Relaxed surfaces of FeSi (Pm-3m)

Miller indices refer to the conventional cell with roughly a = 2.7 Å. A slab's termination, or an adsorbate's site, needn't be the most stable one. Unless it was free, the lattice is the bulk crystal's, which may come from another functional.

A (110) slab (4 Fe and 4 Si atoms), relaxed in RPBE:
8
Lattice="2.7757 0 0 0 3.9255 0 0 0 20.0282" pbc="T T F"
Si 1.388 1.963 7.004
Fe 0 0 7.129
Si 1.388 0 9.017
Fe 0 1.963 9.069
Fe 0 0 10.959
Si 1.388 1.963 11.012
Fe 0 1.963 12.899
Si 1.388 0 13.024

A (110) slab with C added as an adsorbate (1 C, 16 Fe and 16 Si atoms), relaxed in RPBE with the first 16 atoms held:
33
Lattice="5.5515 3.9255 0 -5.5515 3.9255 0 0 0 20.0282" pbc="T T F"
Si -1.388 1.963 5.754
Si 1.388 1.963 5.754
Si -1.388 5.888 5.754
Si 1.388 5.888 5.754
Fe 0 0 5.879
Fe -2.776 3.925 5.879
Fe 0 3.925 5.879
Fe 2.776 3.925 5.879
Fe -2.776 1.963 7.819
Fe 0 1.963 7.819
Fe 2.776 1.963 7.819
Si -4.164 3.925 7.767
Si -1.388 3.925 7.767
Si 1.388 3.925 7.767
Si 4.164 3.925 7.767
Fe 0 5.888 7.819
Si -1.412 1.961 9.721
Si 1.388 1.964 9.734
Fe -0.01 3.898 9.725
Fe 2.786 3.897 9.725
Si -1.363 5.886 9.721
Si 1.388 5.885 9.746
Fe 0.008 0.031 9.769
Fe -2.783 3.956 9.768
Fe -2.726 1.944 11.624
Fe -0.049 5.871 11.625
Fe 0.073 2.004 11.724
Fe 2.703 2.002 11.724
Si 1.388 4.029 11.701
Si -1.382 3.917 11.804
Si 4.157 3.917 11.804
Si -4.163 3.751 11.855
C 1.388 1.495 12.824

A (110) slab with C added as an adsorbate (1 C, 16 Fe and 16 Si atoms), relaxed in RPBE with the first 16 atoms held:
33
Lattice="5.5515 3.9255 0 -5.5515 3.9255 0 0 0 20.0282" pbc="T T F"
Si -1.388 1.963 5.754
Si 1.388 1.963 5.754
Si -1.388 5.888 5.754
Si 1.388 5.888 5.754
Fe 0 0 5.879
Fe -2.776 3.925 5.879
Fe 0 3.925 5.879
Fe 2.776 3.925 5.879
Fe -2.776 1.963 7.819
Fe 0 1.963 7.819
Fe 2.776 1.963 7.819
Si -4.164 3.925 7.767
Si -1.388 3.925 7.767
Si 1.388 3.925 7.767
Si 4.164 3.925 7.767
Fe 0 5.888 7.819
Fe -0.001 0.035 9.747
Si -1.424 1.963 9.725
Si 1.388 1.963 9.726
Fe -0.001 3.89 9.747
Fe 2.777 3.89 9.747
Fe -2.775 3.961 9.747
Si -1.352 5.888 9.725
Si 1.388 5.888 9.745
Fe -2.762 1.963 11.636
Fe -0.013 5.888 11.636
Fe 0.054 1.963 11.729
Fe 2.722 1.963 11.729
Si -4.164 3.844 11.78
Si -1.388 3.925 11.794
Si 4.164 3.925 11.794
Si 1.388 4.007 11.78
C 1.388 1.963 12.881

A (110) slab with C added as an adsorbate (1 C, 16 Fe and 16 Si atoms), relaxed in RPBE with the first 16 atoms held:
33
Lattice="5.5515 3.9255 0 -5.5515 3.9255 0 0 0 20.0282" pbc="T T F"
Si -1.388 1.963 5.754
Si 1.388 1.963 5.754
Si -1.388 5.888 5.754
Si 1.388 5.888 5.754
Fe 0 0 5.879
Fe -2.776 3.925 5.879
Fe 0 3.925 5.879
Fe 2.776 3.925 5.879
Fe -2.776 1.963 7.819
Fe 0 1.963 7.819
Fe 2.776 1.963 7.819
Si -4.164 3.925 7.767
Si -1.388 3.925 7.767
Si 1.388 3.925 7.767
Si 4.164 3.925 7.767
Fe 0 5.888 7.819
Si -1.376 1.968 9.746
Si 1.376 1.957 9.746
Fe -2.776 3.925 9.743
Fe 0.016 3.926 9.719
Fe 2.776 3.925 9.715
Fe 5.535 3.926 9.719
Si -1.376 5.883 9.746
Si 1.376 5.894 9.746
Fe -2.776 2 11.617
Fe 0 1.963 11.623
Fe -2.776 5.851 11.617
Fe 0 5.888 11.623
Si 1.472 3.926 11.759
Si 4.08 3.926 11.759
C -2.776 3.926 11.902
Si -4.569 3.926 12.015
Si -0.983 3.926 12.015

A (110) slab with O added as an adsorbate (16 Fe, 1 O and 16 Si atoms), relaxed in RPBE with the first 16 atoms held:
33
Lattice="5.5515 3.9255 0 -5.5515 3.9255 0 0 0 20.0282" pbc="T T F"
Si -1.388 1.963 5.754
Si 1.388 1.963 5.754
Si -1.388 5.888 5.754
Si 1.388 5.888 5.754
Fe 0 0 5.879
Fe -2.776 3.925 5.879
Fe 0 3.925 5.879
Fe 2.776 3.925 5.879
Fe -2.776 1.963 7.819
Fe 0 1.963 7.819
Fe 2.776 1.963 7.819
Si -4.164 3.925 7.767
Si -1.388 3.925 7.767
Si 1.388 3.925 7.767
Si 4.164 3.925 7.767
Fe 0 5.888 7.819
Si 1.388 1.972 9.743
Fe -0.02 3.918 9.702
Fe 2.796 3.918 9.702
Si 1.388 5.869 9.742
Si -1.374 1.961 9.75
Fe -5.527 3.933 9.754
Fe -2.8 3.933 9.754
Si -1.402 5.887 9.75
Fe -2.714 1.943 11.626
Fe -0.062 5.869 11.626
Fe 0.052 2.045 11.678
Fe 2.724 2.045 11.678
Si 1.388 4.032 11.672
Si -4.164 3.699 11.822
Si -1.404 3.922 11.791
Si 4.18 3.922 11.791
O 1.388 1.124 12.827
